Relaxed surfaces of Na2BaO (P4/nmm)

Miller indices refer to the conventional cell with roughly a = 3.9 Å, c = 31.1 Å. A slab's termination, or an adsorbate's site, needn't be the most stable one. Unless it was free, the lattice is the bulk crystal's, which may come from another functional.

A (001) slab (4 Ba, 8 Na and 4 O atoms), relaxed in r2SCAN with the first 10 atoms held:
16
Lattice="3.9144 0 0 0 3.9144 0 0 0 43.6571" pbc="T T F"
Na 2.936 2.936 12.76
Na 0.979 0.979 15.217
Na 2.936 2.936 17.68
Na 0.979 0.979 20.137
Na 2.936 2.936 22.639
Na 0.979 0.979 24.997
Ba 2.936 2.936 27.487
O 0.979 0.979 27.564
Ba 0.979 0.979 30.225
O 2.936 2.936 30.16
Na 2.936 2.936 7.789
Na 0.979 0.979 10.266
Ba 2.936 2.936 33.02
O 0.979 0.979 33.125
O 2.936 2.936 35.597
Ba 0.979 0.979 35.753

A (001) slab (4 Ba, 8 Na and 4 O atoms), relaxed in r2SCAN with the first 12 atoms held:
16
Lattice="3.9144 0 0 0 3.9144 0 0 0 43.6898" pbc="T T F"
Na 0.979 0.979 12.82
Na 2.936 2.936 15.322
Na 0.979 0.979 17.68
O 0.979 0.979 20.247
Ba 2.936 2.936 20.17
O 2.936 2.936 22.843
Ba 0.979 0.979 22.908
Ba 2.936 2.936 25.701
O 0.979 0.979 25.766
Ba 0.979 0.979 28.44
O 2.936 2.936 28.363
Na 2.936 2.936 30.93
Na 0.979 0.979 7.854
Na 2.936 2.936 10.329
Na 0.979 0.979 33.278
Na 2.936 2.936 35.711

A (110) slab (16 Ba, 32 Na and 16 O atoms), relaxed in r2SCAN:
64
Lattice="5.5357 0 0 0 30.3471 0 0 0 24.1036" pbc="T T F"
Na 0 6.289 7.64
Na 2.768 24.058 7.64
Na 2.768 8.839 7.848
Na 0 21.508 7.848
Ba 0 1.356 7.894
Ba 2.768 3.959 7.911
Ba 0 26.388 7.911
Ba 2.768 28.991 7.894
O 2.768 1.398 8.088
O 0 3.958 8.109
Na 0 11.409 8.058
Na 2.768 18.938 8.058
O 2.768 26.389 8.109
O 0 28.949 8.088
Na 2.768 13.909 8.15
Na 0 16.438 8.15
O 0 1.426 10.544
O 2.768 4.037 10.475
O 0 26.311 10.475
O 2.768 28.921 10.544
Ba 0 4.114 10.635
Na 2.768 6.522 10.562
Na 0 8.791 10.607
Na 2.768 21.556 10.607
Na 0 23.826 10.562
Ba 2.768 26.234 10.635
Ba 2.768 1.371 10.679
Na 2.768 11.281 10.711
Na 0 19.066 10.711
Ba 0 28.976 10.679
Na 0 13.858 10.754
Na 2.768 16.49 10.754
Na 2.768 13.858 13.349
Na 0 16.49 13.349
Ba 0 1.371 13.425
Na 0 11.281 13.393
Na 2.768 19.066 13.393
Ba 2.768 28.976 13.425
Ba 2.768 4.114 13.468
Na 0 6.522 13.541
Na 2.768 8.791 13.497
Na 0 21.556 13.497
Na 2.768 23.826 13.541
Ba 0 26.234 13.468
O 2.768 1.426 13.56
O 0 4.037 13.628
O 2.768 26.311 13.628
O 0 28.921 13.56
O 0 1.398 16.016
O 2.768 3.958 15.995
Na 2.768 11.409 16.045
Na 0 13.909 15.953
Na 2.768 16.438 15.953
Na 0 18.938 16.045
O 0 26.389 15.995
O 2.768 28.949 16.016
Ba 2.768 1.356 16.209
Ba 0 3.959 16.192
Ba 2.768 26.388 16.192
Ba 0 28.991 16.209
Na 0 8.839 16.256
Na 2.768 21.508 16.256
Na 2.768 6.289 16.464
Na 0 24.058 16.464

A (111) slab (16 Ba, 32 Na and 16 O atoms), relaxed in r2SCAN:
64
Lattice="5.5357 0 0 2.7679 30.4731 0 0 0 26.602" pbc="T T F"
Na 5.536 16.319 8.172
Na 2.768 18.806 8.409
Na 5.536 21.267 8.422
Na 2.768 23.775 8.43
Ba 5.536 26.085 8.873
O 2.768 26.066 9.07
Ba 2.768 28.683 9.052
O 5.536 28.625 9.242
Ba 2.768 0.914 9.256
Na 2.768 5.856 9.367
O 5.536 0.938 9.454
Ba 5.536 3.508 9.466
O 2.768 3.495 9.668
Na 5.536 8.426 9.836
Na 2.768 11.02 10.268
Na 5.536 13.425 10.511
Na 2.768 15.926 10.697
Na 5.536 18.55 11.036
Na 2.768 21.074 11.228
Na 5.536 23.329 11.336
O 5.536 25.815 11.42
Ba 2.768 25.727 11.577
O 2.768 28.413 11.688
Ba 5.536 28.457 11.828
O 2.768 0.784 11.905
Ba 5.536 0.719 12.034
O 5.536 3.393 12.029
Ba 2.768 3.457 12.197
Na 5.536 5.86 12.31
Na 2.768 8.158 12.562
Na 5.536 10.676 12.926
Na 2.768 13.21 13.223
Na 5.536 15.755 13.379
Na 2.768 18.289 13.676
Na 5.536 20.807 14.04
Na 2.768 23.104 14.292
Ba 5.536 25.508 14.405
O 2.768 25.572 14.573
Ba 2.768 28.246 14.568
O 5.536 28.18 14.697
Ba 2.768 0.507 14.774
O 5.536 0.552 14.914
Ba 5.536 3.238 15.025
O 2.768 3.15 15.182
Na 2.768 5.635 15.266
Na 5.536 7.891 15.374
Na 2.768 10.414 15.566
Na 5.536 13.039 15.905
Na 2.768 15.54 16.091
Na 5.536 17.944 16.334
Na 2.768 20.539 16.766
O 5.536 25.47 16.934
Ba 2.768 25.457 17.136
O 2.768 28.026 17.148
Na 5.536 23.109 17.235
Ba 5.536 28.05 17.346
O 2.768 0.34 17.36
O 5.536 2.899 17.532
Ba 5.536 0.282 17.55
Ba 2.768 2.88 17.729
Na 5.536 5.189 18.172
Na 2.768 7.698 18.18
Na 5.536 10.158 18.194
Na 2.768 12.646 18.43

A (112) slab (16 Ba, 32 Na and 16 O atoms), relaxed in r2SCAN:
64
Lattice="5.5357 0 0 0 30.8479 0 0 0 26.3466" pbc="T T F"
Na 0 22.95 7.782
Na 2.768 7.585 7.976
Ba 2.768 25.237 8.395
Na 0 10.078 8.54
O 0 25.181 8.578
Ba 0 27.787 8.848
O 2.768 27.705 9.027
Na 2.768 12.533 9.125
Ba 2.768 30.452 9.332
O 0 30.461 9.532
Na 0 15.008 9.654
Ba 0 2.161 9.815
Na 2.768 4.453 9.88
O 2.768 2.108 10.018
Na 2.768 17.455 10.046
Na 0 19.907 10.203
Na 0 6.897 10.421
Na 2.768 22.145 10.445
O 2.768 24.682 10.888
Ba 0 24.567 11.045
Na 2.768 9.403 11.078
O 0 27.238 11.431
Ba 2.768 27.265 11.583
Na 0 11.925 11.659
O 2.768 30.042 11.955
Ba 0 29.967 12.073
Na 2.768 14.509 12.186
O 0 1.781 12.364
Ba 2.768 1.829 12.533
Na 0 17.074 12.673
Na 0 4.212 12.889
Na 2.768 19.471 13.14
Na 2.768 6.41 13.206
Na 0 21.669 13.458
Na 0 8.806 13.673
Ba 2.768 24.052 13.814
O 0 24.1 13.982
Na 2.768 11.372 14.16
Ba 0 26.761 14.273
O 2.768 26.687 14.392
Na 0 13.956 14.688
Ba 2.768 29.464 14.764
O 0 29.491 14.915
Ba 0 1.314 15.301
Na 2.768 16.478 15.268
O 2.768 1.199 15.459
Na 2.768 3.736 15.901
Na 0 18.984 15.926
Na 0 5.974 16.144
Na 2.768 8.426 16.301
O 2.768 23.773 16.329
Na 2.768 21.428 16.467
Ba 0 23.72 16.531
Na 0 10.873 16.692
O 0 26.267 16.815
Ba 2.768 26.276 17.014
Na 2.768 13.348 17.222
O 2.768 29.024 17.32
Ba 0 28.942 17.499
O 0 0.7 17.769
Na 0 15.802 17.806
Ba 2.768 0.643 17.952
Na 2.768 18.296 18.37
Na 0 2.931 18.565
